Relaxed structures from a DFT study of these cases:
- an O vacancy with added N near the interface of amorphous SiO2 on amorphous InGaZnO4
- an O vacancy near the interface of amorphous SiO2 on amorphous InGaZnO4

They can include metastable forms and reference structures, such as a clean host or a free molecule. Learned potentials proposed many of the starting structures, and made any amorphous part.

A periodic cell (Ga20In20NO149Si35Zn20, charge -1), relaxed in r2SCAN:
245
Lattice="11 0 0 0 11 0 0 0 26.3236" pbc="T T T"
O 6.809 4.592 0.04
O 4.675 10.402 0
O 7.554 10.079 0.089
Si 9.223 10.152 0.083
O 9.723 0.607 0.411
O 6.651 1.932 0.438
O 1.412 7.57 0.461
Zn 8.775 2.184 0.637
O 4.571 3.789 0.561
Zn 0.352 5.858 0.668
Ga 6.197 0.189 0.76
O 2.14 2.512 0.761
O 2.005 10.466 0.781
In 5.287 5.876 0.925
O 9.451 6.145 1.051
O 9.841 9.102 1.204
N 6.307 7.71 1.279
In 8.338 7.642 1.843
Ga 0.69 8.806 1.763
Zn 3.002 3.884 1.988
O 9.022 3.293 2.196
O 1.041 4.732 2.171
In 1.954 1 2.251
Zn 5.166 8.849 2.497
O 6.115 10.711 2.518
O 4.346 5.32 2.73
O 3.207 8.311 2.658
Ga 10.704 3.577 2.854
O 0.146 7.48 3.057
O 0.883 10.106 3.146
O 0.356 1.915 3.2
O 6.022 2.749 3.207
O 3.507 10.999 3.315
Zn 7.894 2.445 3.486
O 3.089 2.614 3.485
O 8.23 8.521 3.728
Ga 5.625 4.441 3.793
Zn 3.85 6.902 3.835
Ga 2.542 9.55 3.846
Zn 0.915 5.879 3.874
Zn 7.509 10.275 3.885
In 5.089 1.077 4.031
O 7.085 5.567 3.95
O 8.63 0.82 4.24
O 5.296 8.132 4.427
O 10.473 4.482 4.515
In 10.73 0.593 4.686
In 10.077 8.147 4.718
O 2.5 6.122 4.953
Zn 6.964 7.333 4.994
Ga 2.647 2.249 5.219
O 6.289 10.862 5.336
In 8.508 4.876 5.364
O 1.702 0.729 5.502
O 4.839 4.553 5.468
O 7.357 3.123 5.6
O 2.656 9.041 5.595
O 10.473 9.841 5.755
O 4.335 1.853 5.931
O 8.73 6.897 5.851
Zn 5.157 9.287 6.016
O 0.288 7.014 6.083
O 10.123 1.865 6.326
Ga 3.255 4.997 6.324
In 7.979 1.193 6.363
O 1.956 3.589 6.375
Zn 10.955 3.627 6.357
Ga 1.995 7.548 6.468
Ga 5.726 3.496 6.749
O 6.332 7.92 7.035
In 2.065 10.51 7.169
O 9.532 4.748 7.308
O 3.142 6.443 7.434
Ga 10.067 6.625 7.455
O 6.21 1.821 7.633
Zn 10.091 9.826 7.645
O 4.305 10.13 7.56
Ga 4.583 0.953 7.684
O 6.665 4.901 7.68
O 8.201 10.552 7.65
O 4.092 3.91 7.926
Ga 7.599 8.834 7.976
O 1.664 8.641 8.125
O 2.83 1.25 8.267
Zn 10.427 1.649 8.336
O 9.3 8.112 8.295
Ga 2.458 3.037 8.431
Zn 5.72 6.591 8.393
O 0.396 10.989 8.437
O 8.567 2.218 8.507
Ga 8.036 4.019 8.605
O 0.431 6.152 8.745
O 0.619 3.232 8.785
Ga 6.934 1.433 9.414
In 2.329 6.984 9.371
O 4.399 7.634 9.514
Ga 10.821 4.685 9.636
O 5.128 0.687 9.697
O 6.895 9.034 9.682
In 4.816 9.606 9.748
Zn 4.908 4.104 9.844
O 6.689 3.277 9.937
O 8.986 4.927 9.934
Zn 0.989 9.671 9.929
O 3.191 3.06 10.251
O 6.278 6.056 10.442
O 3.483 5.583 10.582
O 2.89 10.123 10.74
O 10.363 10.337 10.82
O 7.733 0.69 10.922
In 3.175 1.135 10.919
In 8.43 9.609 10.931
O 1.406 8.028 11.063
Ga 7.945 5.854 11.211
O 0.558 4.995 11.314
Ga 4.782 6.738 11.32
O 9.795 2.553 11.412
Zn 2.387 4.279 11.517
O 8.975 7.314 11.661
Ga 10.593 0.919 11.769
In 7.763 2.702 11.8
O 1.296 1.607 11.927
O 4.773 8.498 12.059
In 0.159 6.925 12.317
O 5.734 2.535 12.359
Zn 10.608 3.858 12.604
O 7.629 4.677 12.602
In 2.702 8.96 12.705
O 7.59 9.463 12.842
O 3.618 1.125 13.022
O 4.57 5.726 13.087
O 9.938 0.081 13.354
O 2.192 6.887 13.381
Si 5.114 1.549 13.525
O 2.447 4.183 13.455
Ga 5.762 9.209 13.531
O 5.936 0.143 13.635
Zn 7.914 0.244 13.59
O 10.252 5.524 13.633
Zn 8.521 7.888 13.565
O 10.419 8.412 13.66
O 1.374 10.191 13.758
In 5.96 4.227 13.891
Si 3.11 5.637 13.89
In 1.908 2.021 13.953
O 8.22 2.116 13.985
O 10.868 2.698 14.136
Si 10.829 9.914 14.107
O 6.627 7.767 14.421
O 4.071 9.248 14.507
O 5.091 2.536 14.78
Si 9.466 2.557 14.949
Si 9.756 5.463 15.168
O 8.646 6.657 15.393
O 9.083 4.037 15.509
O 6.352 5.3 15.542
O 3.395 5.668 15.487
Si 6.99 6.734 15.628
O 10.316 10.043 15.659
O 2.108 2.023 15.939
O 0.022 5.693 16.13
Si 4.042 9.721 16.073
O 9.701 1.56 16.197
O 5.351 10.647 16.271
O 2.722 10.527 16.52
O 7.867 10.783 16.508
Si 9.473 0.019 16.629
Si 3.565 5.142 17.014
Si 2.454 1.026 17.126
O 4.373 3.767 17.067
O 6.651 7.395 17.063
O 4.229 8.485 17.085
Si 6.479 0.22 17.253
O 6.295 1.821 17.413
O 2.068 4.969 17.638
Si 0.546 5.515 17.634
Si 4.938 2.557 17.947
Si 5.25 7.518 17.877
O 3.766 1.443 18.005
O 4.425 6.139 17.969
O 9.933 10.757 18.148
O 1.245 0.986 18.203
O 0.509 7.002 18.285
O 10.555 4.544 18.481
O 6.397 10.568 18.735
Si 10.897 0.725 19.023
O 10.022 2.068 19.267
O 5.707 8.101 19.328
O 5.319 3.124 19.426
O 2.539 8.111 19.607
Si 1.093 7.385 19.727
Si 10.294 3.575 19.753
Si 5.809 9.63 19.905
O 4.274 9.974 20.323
O 0.249 0.042 20.434
O 3.079 4.028 20.428
O 0.102 8.403 20.498
O 1.278 6.026 20.572
O 0.616 3.498 20.667
Si 4.659 3.873 20.682
O 9.078 4.115 20.698
O 5.214 5.385 20.894
Si 3.268 8.838 20.868
Si 1.722 4.569 21.088
Si 0.543 9.737 21.324
O 6.663 9.811 21.256
O 3.991 7.68 21.75
O 2.112 9.588 21.713
O 4.912 3.029 22.035
Si 4.944 6.423 22.108
Si 8.771 3.99 22.288
O 7.491 3.045 22.53
O 6.401 6.975 22.486
O 1.846 4.684 22.683
O 10.74 9.848 22.696
Si 6.676 10.383 22.795
O 6.01 0.856 22.892
O 8.827 8.058 22.875
Si 6.058 2.456 23.017
O 10.103 3.462 23.035
O 8.472 5.437 23
O 8.254 10.617 23.131
O 4.263 5.589 23.344
Si 7.788 6.895 23.271
Si 9.368 9.494 23.43
O 5.987 9.367 23.816
Si 2.799 5.11 23.903
O 5.735 2.932 24.533
Si 10.481 3.477 24.62
O 2.162 6.431 24.616
O 2.856 3.777 24.837
O 0.652 2.4 24.878
O 7.53 6.939 24.878
O 2.745 9.146 25.038
O 9.679 9.458 25.007
O 2.892 0.975 25.1
O 10.802 4.965 25.237
O 9.037 3.195 25.344
Si 2.171 2.415 25.467
Si 2.612 7.623 25.637
In 6.025 8.505 25.638
In 8.639 5.294 25.715
Si 3.068 10.528 25.879
O 4.139 7.22 26.046
Si 5.889 3.253 26.117

A periodic cell (Ga20In20NO149Si35Zn20, net moment 1 μB), relaxed in r2SCAN:
245
Lattice="11 0 0 0 11 0 0 0 26.3236" pbc="T T T"
Si 9.348 10.121 0.107
O 4.763 10.316 0.064
O 7.66 10.041 0.166
O 6.745 1.906 0.412
O 9.827 0.581 0.462
O 1.546 7.492 0.519
Zn 8.856 2.156 0.625
O 4.663 3.741 0.568
Zn 0.496 5.77 0.565
Ga 6.293 0.177 0.739
O 2.156 2.535 0.735
O 2.111 10.449 0.823
In 5.394 5.771 0.912
O 9.607 5.987 1.004
N 6.784 7.39 1.089
O 10.044 9.065 1.16
Ga 0.927 8.756 1.896
Zn 2.987 3.899 2.001
In 8.774 7.564 1.96
In 1.875 1.031 2.2
O 9.034 3.244 2.203
O 1.065 4.755 2.216
O 6.049 10.784 2.496
O 4.289 5.403 2.679
Zn 4.579 9.418 2.714
O 2.681 8.479 2.848
Ga 10.676 3.645 2.877
O 10.913 7.507 3.095
O 0.721 10.277 3.146
O 5.999 2.859 3.173
O 0.443 2.048 3.345
O 3.493 10.957 3.336
Zn 7.856 2.503 3.502
O 3.137 2.552 3.451
Zn 3.653 7.002 3.73
O 8.174 8.568 3.712
Ga 5.549 4.528 3.795
Zn 0.781 5.938 3.918
Zn 7.392 10.298 3.883
In 5.028 1.225 4.013
O 7.007 5.641 3.956
O 5.134 8.225 4.223
Ga 2.225 9.877 4.173
O 8.548 0.834 4.255
O 10.346 4.558 4.514
In 10.636 0.632 4.67
In 9.955 8.213 4.84
O 2.412 6.16 4.934
Zn 6.832 7.422 4.882
Ga 2.557 2.232 5.18
O 6.133 10.891 5.281
O 1.755 0.58 5.402
In 8.384 4.955 5.417
O 4.758 4.595 5.457
O 7.284 3.155 5.585
O 2.672 9.026 5.71
O 10.629 9.863 5.796
O 4.261 1.913 5.926
O 8.598 6.975 5.893
Zn 5.009 9.318 5.962
O 0.2 7.014 6.111
O 10.113 1.881 6.32
O 1.864 3.582 6.277
Zn 10.87 3.675 6.333
Ga 3.151 5.002 6.284
In 7.927 1.254 6.377
Ga 1.902 7.547 6.517
Ga 5.624 3.511 6.739
O 6.203 7.946 6.927
O 9.454 4.779 7.305
In 1.99 10.503 7.26
O 3.027 6.408 7.444
O 8.176 10.489 7.436
Ga 10.004 6.636 7.516
O 6.136 1.832 7.622
O 4.242 10.151 7.579
Ga 4.507 0.97 7.666
O 6.599 4.917 7.652
Zn 10.043 9.84 7.666
O 4.006 3.922 7.91
Ga 7.514 8.825 7.874
O 2.746 1.279 8.203
O 1.571 8.63 8.177
O 9.216 8.133 8.303
Zn 10.367 1.678 8.352
Zn 5.649 6.606 8.351
O 0.322 0.013 8.48
O 8.491 2.223 8.457
Ga 2.4 3.05 8.458
Ga 7.96 4.031 8.607
O 0.564 3.263 8.753
O 0.363 6.165 8.783
Ga 6.816 1.47 9.42
In 2.283 6.972 9.402
O 4.354 7.63 9.487
O 6.839 9.094 9.585
O 5.03 0.716 9.694
Ga 10.773 4.684 9.663
In 4.757 9.613 9.738
Zn 4.842 4.118 9.847
O 6.625 3.303 9.928
O 8.939 4.907 9.931
Zn 0.929 9.657 9.989
O 3.135 3.046 10.252
O 6.267 6.091 10.424
O 3.468 5.57 10.582
O 2.842 10.122 10.736
O 7.674 0.694 10.854
In 8.36 9.617 10.891
O 10.307 10.326 10.851
In 3.145 1.13 10.967
O 1.383 8.01 11.089
Ga 7.916 5.847 11.218
O 0.529 4.979 11.327
Ga 4.77 6.735 11.317
O 9.767 2.526 11.41
Zn 2.359 4.275 11.532
O 8.955 7.303 11.655
Ga 10.569 0.9 11.81
In 7.736 2.665 11.812
O 1.269 1.6 11.951
O 4.757 8.504 12.034
O 5.707 2.509 12.346
In 0.136 6.912 12.347
Zn 10.565 3.842 12.612
O 7.606 4.648 12.587
In 2.693 8.939 12.724
O 7.571 9.475 12.816
O 3.6 1.109 13.049
O 4.564 5.723 13.074
O 9.921 0.066 13.397
O 2.183 6.872 13.39
Si 5.104 1.536 13.532
O 2.448 4.173 13.46
Zn 8.506 7.897 13.545
Ga 5.753 9.199 13.519
O 10.23 5.506 13.643
O 5.927 0.133 13.651
Zn 7.906 0.211 13.693
O 10.4 8.4 13.684
O 1.364 10.173 13.75
In 5.951 4.222 13.893
Si 3.111 5.628 13.894
In 1.893 2.029 13.976
O 8.209 2.105 14.001
O 10.851 2.69 14.139
Si 10.828 9.896 14.132
O 6.638 7.753 14.388
O 4.075 9.216 14.503
O 5.094 2.532 14.778
Si 9.456 2.551 14.968
Si 9.751 5.458 15.187
O 8.647 6.654 15.407
O 9.079 4.031 15.528
O 6.351 5.3 15.534
O 3.417 5.651 15.483
Si 6.994 6.733 15.616
O 10.36 10.035 15.694
O 2.116 2.034 15.954
O 0.029 5.689 16.133
Si 4.049 9.695 16.071
O 9.71 1.553 16.21
O 5.378 10.594 16.271
O 2.739 10.529 16.488
O 7.893 10.761 16.474
Si 9.497 0.011 16.647
Si 3.588 5.117 17.009
O 6.639 7.415 17.034
Si 2.472 1.016 17.121
O 4.398 3.744 17.058
O 4.204 8.463 17.092
Si 6.507 0.186 17.24
O 6.315 1.786 17.39
O 2.09 4.945 17.624
Si 0.577 5.513 17.63
Si 4.965 2.531 17.931
Si 5.249 7.504 17.867
O 3.789 1.421 17.998
O 4.447 6.114 17.965
O 1.266 0.952 18.195
O 9.931 10.763 18.175
O 0.571 7.002 18.279
O 10.59 4.553 18.491
O 6.454 10.538 18.726
Si 10.927 0.717 19.035
O 10.077 2.073 19.283
O 5.726 8.076 19.316
O 5.357 3.099 19.408
O 2.608 8.096 19.613
Si 1.152 7.388 19.721
Si 10.347 3.58 19.761
Si 5.864 9.599 19.894
O 4.342 9.963 20.337
O 0.303 0.046 20.447
O 3.13 4.045 20.414
O 0.165 8.415 20.487
O 1.32 6.038 20.584
O 0.665 3.518 20.685
Si 4.708 3.862 20.657
O 9.117 4.11 20.698
O 5.289 5.365 20.875
Si 3.338 8.82 20.873
Si 1.78 4.585 21.09
O 6.734 9.746 21.241
Si 0.616 9.737 21.323
O 2.183 9.575 21.716
O 4.068 7.66 21.757
O 4.948 3.012 22.013
Si 5.036 6.407 22.087
Si 8.825 3.961 22.282
O 7.525 3.05 22.542
O 6.499 6.958 22.454
O 1.942 4.713 22.687
O 10.829 9.843 22.707
O 6.07 0.824 22.813
Si 6.754 10.359 22.759
O 8.918 8.05 22.855
Si 6.094 2.42 22.978
O 10.154 3.395 23.007
O 8.571 5.412 23.021
O 8.33 10.611 23.089
Si 7.885 6.881 23.239
O 4.39 5.565 23.344
Si 9.443 9.494 23.411
O 6.083 9.376 23.833
Si 2.931 5.072 23.898
O 5.747 2.825 24.511
Si 10.586 3.422 24.574
O 2.366 6.367 24.713
O 0.761 2.34 24.81
O 2.975 3.719 24.805
O 7.632 6.928 24.849
O 9.72 9.466 24.993
O 3.01 0.94 25.145
O 2.835 9.101 25.085
O 10.934 4.916 25.154
O 9.164 3.157 25.346
Si 2.26 2.384 25.44
In 8.735 5.255 25.647
In 6.209 8.487 25.633
Si 2.751 7.587 25.714
Si 3.162 10.488 25.907
Si 5.957 3.2 26.069
O 6.881 4.541 26.238
O 4.29 7.292 26.219

A periodic cell (Ga20In20NO149Si35Zn20, net moment 1 μB), relaxed in r2SCAN:
245
Lattice="11 0 0 0 11 0 0 0 26.3236" pbc="T T T"
O 6.815 4.631 0.021
Si 9.326 10.134 0.083
O 7.644 10.003 0.155
O 9.761 0.613 0.397
O 6.722 1.953 0.378
O 1.494 7.499 0.434
Zn 8.823 2.195 0.622
O 4.604 3.759 0.574
Zn 0.444 5.777 0.557
Ga 6.305 0.207 0.711
O 2.124 2.507 0.755
O 2.097 10.418 0.8
In 5.277 5.842 0.934
O 9.503 6.069 0.94
O 10.081 9.13 1.155
N 5.912 7.871 1.329
Ga 1.007 8.787 1.84
Zn 2.993 3.851 2
In 8.972 7.603 2.055
In 1.958 0.974 2.231
O 9.05 3.264 2.201
O 1.047 4.767 2.187
O 6.2 10.872 2.485
Zn 4.966 9.181 2.586
O 4.265 5.342 2.72
O 2.625 8.317 2.823
Ga 10.706 3.611 2.875
O 10.901 7.503 3.104
O 6.024 2.817 3.183
O 0.822 10.253 3.156
O 3.674 10.749 3.227
O 0.479 2.023 3.311
O 3.179 2.438 3.425
Zn 7.884 2.48 3.501
O 8.169 8.545 3.669
Ga 5.58 4.487 3.784
Zn 3.694 6.969 3.757
O 7.034 5.616 3.922
Zn 0.819 5.933 3.906
Zn 7.5 10.327 3.861
In 5.075 1.128 3.981
Ga 2.384 9.737 4.078
O 8.643 0.843 4.258
O 5.142 8.185 4.339
O 10.391 4.542 4.508
In 10.734 0.621 4.676
Zn 6.832 7.371 4.911
In 9.976 8.207 4.886
O 2.426 6.134 4.957
Ga 2.633 2.206 5.193
O 6.243 10.861 5.287
O 1.835 0.561 5.374
In 8.428 4.937 5.392
O 4.797 4.573 5.454
O 7.338 3.139 5.585
O 2.665 9.001 5.705
O 10.589 9.876 5.818
O 4.339 1.879 5.903
O 8.595 6.963 5.856
Zn 5.084 9.312 5.991
O 0.215 7 6.128
O 10.174 1.869 6.325
O 1.915 3.558 6.266
Zn 10.917 3.666 6.328
Ga 3.197 4.982 6.298
In 7.982 1.226 6.372
Ga 1.932 7.518 6.521
Ga 5.676 3.487 6.727
O 6.249 7.929 6.986
In 2.03 10.483 7.227
O 9.489 4.776 7.293
O 3.056 6.386 7.459
Ga 10.045 6.611 7.546
O 8.195 10.511 7.537
O 6.186 1.815 7.62
O 4.281 10.138 7.573
Ga 4.553 0.957 7.669
O 6.631 4.897 7.654
Zn 10.067 9.843 7.706
O 4.047 3.896 7.906
Ga 7.545 8.825 7.921
O 2.787 1.266 8.181
O 1.604 8.618 8.176
Zn 10.415 1.67 8.346
O 9.25 8.116 8.293
Zn 5.688 6.592 8.379
O 0.378 0.007 8.473
O 8.54 2.219 8.461
Ga 2.439 3.033 8.458
Ga 7.995 4.019 8.604
O 0.604 3.257 8.754
O 0.395 6.149 8.804
Ga 6.872 1.448 9.409
In 2.31 6.968 9.41
O 4.375 7.626 9.506
O 6.867 9.064 9.633
O 5.07 0.704 9.69
Ga 10.803 4.662 9.678
In 4.787 9.605 9.747
Zn 4.879 4.104 9.845
O 6.662 3.284 9.926
O 8.966 4.915 9.923
Zn 0.966 9.659 9.98
O 3.167 3.035 10.253
O 6.277 6.07 10.428
O 3.489 5.558 10.586
O 2.87 10.12 10.745
O 10.332 10.33 10.832
O 7.702 0.688 10.871
In 8.389 9.612 10.924
In 3.174 1.125 10.973
O 1.399 8.013 11.092
Ga 7.934 5.843 11.214
O 0.555 4.973 11.338
Ga 4.783 6.729 11.325
O 9.781 2.536 11.404
Zn 2.385 4.263 11.535
O 8.963 7.305 11.66
Ga 10.583 0.906 11.792
In 7.746 2.664 11.81
O 1.285 1.601 11.945
O 4.768 8.496 12.052
O 5.713 2.512 12.35
In 0.149 6.914 12.344
Zn 10.576 3.845 12.615
O 7.618 4.649 12.587
In 2.699 8.94 12.73
O 7.582 9.468 12.842
O 3.608 1.113 13.059
O 4.572 5.722 13.085
O 9.927 0.07 13.376
O 2.189 6.87 13.39
Si 5.113 1.54 13.538
O 2.458 4.169 13.467
Ga 5.754 9.201 13.534
O 5.933 0.134 13.648
O 10.226 5.513 13.635
Zn 8.511 7.887 13.56
Zn 7.912 0.214 13.691
O 10.408 8.403 13.677
O 1.368 10.18 13.756
In 5.963 4.223 13.896
Si 3.115 5.627 13.899
In 1.895 2.023 13.976
O 8.213 2.107 13.995
O 10.855 2.694 14.14
Si 10.828 9.903 14.123
O 6.625 7.757 14.409
O 4.064 9.229 14.512
O 5.109 2.534 14.786
Si 9.457 2.558 14.962
Si 9.747 5.463 15.178
O 8.643 6.659 15.403
O 9.075 4.037 15.52
O 6.352 5.298 15.543
O 3.409 5.662 15.491
Si 6.987 6.734 15.628
O 10.336 10.042 15.68
O 2.107 2.031 15.955
O 0.026 5.696 16.12
Si 4.033 9.71 16.078
O 9.703 1.561 16.206
O 5.349 10.628 16.262
O 2.717 10.528 16.517
O 7.87 10.78 16.459
Si 9.477 0.019 16.634
Si 3.572 5.131 17.017
Si 2.448 1.023 17.135
O 4.377 3.755 17.066
O 6.641 7.405 17.055
O 4.216 8.481 17.099
Si 6.486 0.206 17.23
O 6.296 1.804 17.395
O 2.071 4.958 17.631
Si 0.554 5.518 17.623
Si 4.944 2.541 17.938
Si 5.246 7.513 17.879
O 3.766 1.433 18.01
O 4.43 6.129 17.973
O 1.23 0.983 18.202
O 9.905 10.772 18.163
O 0.535 7.002 18.278
O 10.552 4.557 18.468
O 6.43 10.545 18.708
Si 10.882 0.739 19.028
O 10.008 2.085 19.277
O 5.717 8.091 19.33
O 5.341 3.106 19.414
O 2.57 8.109 19.599
Si 10.294 3.596 19.744
Si 1.122 7.387 19.718
Si 5.837 9.625 19.889
O 4.309 9.977 20.318
O 0.244 0.057 20.439
O 3.094 4.026 20.389
O 0.132 8.412 20.482
O 0.623 3.507 20.646
O 1.303 6.035 20.579
Si 4.671 3.869 20.653
O 9.092 4.172 20.7
O 5.229 5.381 20.864
Si 3.296 8.842 20.855
Si 1.742 4.564 21.061
O 6.701 9.826 21.234
Si 0.571 9.746 21.306
O 4.01 7.682 21.748
O 2.142 9.605 21.692
O 4.911 3.031 22.017
Si 4.961 6.417 22.077
Si 8.782 4.014 22.281
O 7.492 3.085 22.511
O 6.423 6.966 22.456
O 1.882 4.637 22.66
O 10.782 9.836 22.69
Si 6.721 10.407 22.764
O 6.049 0.876 22.883
O 8.843 8.066 22.868
Si 6.067 2.476 22.994
O 10.112 3.455 23.007
O 8.487 5.443 23.077
O 8.299 10.636 23.108
O 4.3 5.566 23.315
Si 7.789 6.925 23.267
Si 9.402 9.504 23.41
O 6.041 9.389 23.793
Si 2.837 5.085 23.866
O 5.747 2.962 24.512
Si 10.514 3.458 24.581
O 2.205 6.424 24.556
O 0.68 2.38 24.845
O 2.879 3.776 24.843
O 7.514 6.986 24.882
O 2.818 9.131 25.039
O 9.712 9.455 24.985
O 2.918 0.966 25.116
O 10.849 4.95 25.173
O 9.071 3.199 25.323
Si 2.189 2.41 25.456
In 8.639 5.289 25.598
Si 2.664 7.591 25.592
In 6.079 8.547 25.614
Si 3.135 10.518 25.869
O 4.199 7.165 25.984
Si 5.92 3.263 26.094
O 4.746 10.426 26.307

A periodic cell (Ga20In20NO149Si35Zn20, net moment 1 μB), relaxed in r2SCAN:
245
Lattice="11 0 0 0 11 0 0 0 26.3236" pbc="T T T"
O 7.505 9.806 0.104
Si 9.205 9.975 0.135
O 6.691 1.859 0.389
O 4.631 3.72 0.532
O 1.46 7.471 0.454
O 9.508 0.458 0.552
Zn 0.439 5.724 0.565
Ga 6.282 0.12 0.723
Zn 8.805 2.16 0.678
O 2.162 2.495 0.739
O 2.091 10.451 0.773
In 5.37 5.749 0.862
O 9.528 5.977 0.93
O 9.907 8.948 1.202
N 6.542 7.485 1.475
Ga 0.78 8.614 1.944
Zn 2.98 3.85 2.005
In 8.677 7.414 2.068
In 1.945 0.952 2.225
O 9.026 3.248 2.242
O 1.056 4.735 2.206
O 6.229 10.733 2.497
Zn 5.732 8.84 2.645
O 4.338 5.33 2.658
Ga 10.706 3.585 2.88
O 2.427 8.162 2.851
O 10.728 7.367 3.108
O 0.424 1.953 3.245
O 6.015 2.764 3.206
O 0.755 10.16 3.173
O 3.537 10.853 3.212
O 3.152 2.522 3.464
Zn 7.877 2.458 3.548
Zn 3.66 6.921 3.66
Ga 5.604 4.462 3.781
O 8.108 8.537 3.8
O 7.075 5.596 3.934
Zn 0.799 5.917 3.943
In 5.021 1.075 3.973
Ga 2.407 9.644 3.966
Zn 7.532 10.342 4.034
O 5.149 8.061 4.285
O 8.639 0.854 4.36
O 10.421 4.48 4.537
In 10.758 0.6 4.697
O 2.447 6.11 4.937
In 9.958 8.216 4.87
Zn 6.847 7.309 5.048
Ga 2.65 2.238 5.219
O 6.101 10.781 5.271
O 1.8 0.638 5.431
In 8.476 4.901 5.404
O 4.832 4.593 5.451
O 7.349 3.138 5.6
O 2.749 9.026 5.657
O 10.636 9.851 5.837
O 4.36 1.903 5.923
O 8.654 6.911 5.922
Zn 4.976 9.267 5.963
O 0.248 7.01 6.092
O 1.952 3.583 6.332
Ga 3.23 5.011 6.291
O 10.217 1.865 6.368
Zn 10.958 3.659 6.383
In 8.069 1.302 6.466
Ga 1.962 7.549 6.48
Ga 5.679 3.483 6.733
O 6.237 7.925 6.959
In 2.03 10.508 7.21
O 9.518 4.754 7.321
O 3.103 6.432 7.431
Ga 10.046 6.626 7.504
O 8.211 10.489 7.464
O 6.207 1.805 7.638
O 4.27 10.134 7.598
Ga 4.567 0.948 7.661
O 6.649 4.901 7.653
Zn 10.083 9.833 7.711
O 4.083 3.927 7.916
Ga 7.543 8.829 7.901
O 1.614 8.632 8.126
O 2.806 1.279 8.205
O 9.245 8.119 8.299
Zn 10.454 1.679 8.404
Ga 2.462 3.055 8.438
Zn 5.668 6.58 8.368
O 0.386 0.002 8.496
O 8.563 2.223 8.496
Ga 8.004 4.029 8.619
O 0.623 3.271 8.775
O 0.405 6.167 8.77
Ga 6.847 1.457 9.445
In 2.31 6.993 9.38
O 4.38 7.634 9.497
O 6.864 9.087 9.607
O 5.065 0.711 9.707
Ga 10.803 4.695 9.658
In 4.78 9.614 9.749
O 6.669 3.296 9.936
Zn 4.886 4.123 9.855
O 8.967 4.93 9.936
Zn 0.961 9.678 9.983
O 3.176 3.058 10.249
O 6.263 6.064 10.43
O 3.466 5.583 10.575
O 2.86 10.127 10.743
O 10.319 10.333 10.842
O 7.7 0.692 10.888
In 3.155 1.139 10.944
In 8.381 9.605 10.918
O 1.386 8.025 11.072
Ga 7.923 5.852 11.217
O 0.541 4.995 11.328
Ga 4.767 6.739 11.317
O 9.778 2.542 11.408
Zn 2.37 4.279 11.517
O 8.949 7.318 11.659
Ga 10.569 0.908 11.8
In 7.75 2.679 11.823
O 1.272 1.605 11.935
O 4.759 8.505 12.038
O 5.712 2.521 12.345
In 0.138 6.928 12.336
Zn 10.585 3.855 12.608
O 7.607 4.664 12.595
In 2.686 8.953 12.714
O 7.569 9.469 12.836
O 3.596 1.119 13.034
O 4.552 5.725 13.075
O 9.915 0.075 13.386
O 2.173 6.881 13.379
Si 5.098 1.543 13.522
O 2.434 4.175 13.45
Ga 5.741 9.206 13.523
O 5.919 0.138 13.635
O 10.228 5.521 13.637
Zn 8.501 7.894 13.563
Zn 7.898 0.218 13.673
O 10.398 8.41 13.683
O 1.357 10.189 13.752
In 5.939 4.226 13.885
Si 3.093 5.632 13.885
In 1.888 2.023 13.965
O 8.201 2.109 13.993
O 10.845 2.697 14.135
Si 10.819 9.91 14.129
O 6.604 7.756 14.397
O 4.045 9.23 14.492
O 5.08 2.535 14.772
Si 9.448 2.561 14.957
Si 9.733 5.467 15.174
O 8.623 6.66 15.389
O 9.061 4.04 15.512
O 6.332 5.295 15.534
O 3.382 5.656 15.478
Si 6.967 6.732 15.614
O 10.34 10.051 15.691
O 2.076 2.018 15.949
O 10.995 5.699 16.138
Si 4.013 9.703 16.06
O 9.689 1.569 16.207
O 5.338 10.612 16.239
O 7.864 10.774 16.448
O 2.7 10.52 16.508
Si 9.468 0.027 16.636
O 4.359 3.745 17.048
Si 3.548 5.117 17
O 6.618 7.4 17.041
Si 2.428 1.014 17.129
O 4.19 8.468 17.074
Si 6.472 0.194 17.206
O 6.281 1.792 17.369
O 2.05 4.935 17.619
Si 0.543 5.518 17.633
Si 4.93 2.529 17.914
Si 5.218 7.5 17.857
O 3.752 1.422 17.995
O 4.402 6.117 17.956
O 1.221 0.97 18.212
O 9.882 10.792 18.172
O 0.56 7.011 18.271
O 10.545 4.576 18.508
O 6.404 10.531 18.681
Si 10.873 0.739 19.045
O 10.02 2.097 19.31
O 5.684 8.073 19.309
O 5.335 3.094 19.39
O 2.588 8.13 19.607
Si 1.146 7.394 19.712
Si 10.293 3.609 19.781
Si 5.844 9.6 19.866
O 3.077 3.977 20.378
O 4.341 9.969 20.371
O 0.231 0.043 20.454
O 0.143 8.4 20.486
Si 4.659 3.846 20.63
O 1.342 6.037 20.558
O 0.611 3.53 20.698
O 9.09 4.179 20.745
O 5.188 5.368 20.836
Si 3.307 8.841 20.882
Si 1.758 4.572 21.068
O 6.777 9.768 21.169
Si 0.568 9.732 21.321
O 2.141 9.599 21.709
O 4.012 7.662 21.765
O 4.915 3.021 21.996
Si 4.973 6.396 22.062
Si 8.789 3.978 22.323
O 6.46 6.914 22.394
O 7.492 3.056 22.528
O 6.058 0.828 22.748
O 1.93 4.696 22.661
O 10.768 9.798 22.704
Si 6.721 10.355 22.694
Si 6.063 2.416 22.95
O 8.851 8.003 22.931
O 10.114 3.395 23.033
O 8.276 10.57 23.133
O 8.487 5.392 23.171
O 4.364 5.556 23.338
Si 7.766 6.881 23.297
Si 9.398 9.458 23.442
O 5.964 9.35 23.679
Si 2.9 5.056 23.884
O 5.724 2.809 24.487
Si 10.561 3.385 24.599
O 2.324 6.359 24.673
O 0.735 2.304 24.83
O 2.933 3.711 24.797
O 7.402 6.952 24.896
O 9.702 9.428 25.019
O 3.008 0.937 25.106
O 2.825 9.089 25.052
O 10.909 4.883 25.154
Si 2.246 2.364 25.445
O 9.145 3.109 25.375
In 5.96 8.511 25.504
In 8.684 5.225 25.587
Si 2.681 7.581 25.678
Si 3.138 10.486 25.879
Si 5.922 3.161 26.05
O 4.261 7.266 26.141
O 6.854 4.508 26.24
O 4.768 10.303 26.286
